Relaxed surfaces of Bi2Te3 (R-3m)

Miller indices refer to the conventional cell with roughly a = 4.4 Å, c = 31.2 Å. A slab's termination, or an adsorbate's site, needn't be the most stable one. Unless it was free, the lattice is the bulk crystal's, which may come from another functional.

A (0001) slab (2 Bi and 3 Te atoms), relaxed in RPBE:
5
Lattice="4.3975 0 0 -2.1987 3.8083 0 0 0 22.0611" pbc="T T F"
Te 0 0 7.16
Bi 2.199 1.269 8.919
Te 0 2.539 11.031
Bi 0 0 13.142
Te 2.199 1.269 14.901

A (0001) slab with H added as an adsorbate (6 Bi, 1 H and 9 Te atoms, net moment 1 μB), relaxed in RPBE with the first 9 atoms held:
16
Lattice="0 7.6167 0 -6.5962 3.8083 0 0 0 22.0611" pbc="T T F"
Te 0 0 5.91
Te -2.199 3.808 5.91
Te -4.397 7.617 5.91
Bi -2.199 1.269 7.669
Bi -4.397 5.078 7.669
Bi 0 5.078 7.669
Te -4.397 2.539 9.781
Te 0 2.539 9.781
Te -2.199 6.347 9.781
Bi -2.171 3.796 11.849
Bi -0.073 7.633 11.897
Bi -4.446 7.673 11.902
Te -0.056 5.119 13.633
Te -2.26 8.914 13.635
Te -4.68 5.24 13.937
H -5.982 5.998 14.751

A (0001) slab (6 Bi and 9 Te atoms), relaxed in RPBE with the first 9 atoms held:
15
Lattice="0 7.6167 0 -6.5962 3.8083 0 0 0 22.0611" pbc="T T F"
Te 0 0 5.91
Te -2.199 3.808 5.91
Te -4.397 7.617 5.91
Bi -2.199 1.269 7.669
Bi -4.397 5.078 7.669
Bi 0 5.078 7.669
Te -4.397 2.539 9.781
Te 0 2.539 9.781
Te -2.199 6.347 9.781
Bi -0.005 0.002 11.899
Bi -2.204 3.812 11.891
Bi -4.402 7.62 11.9
Te -4.4 5.079 13.649
Te -2.206 1.277 13.654
Te -0.011 5.081 13.654
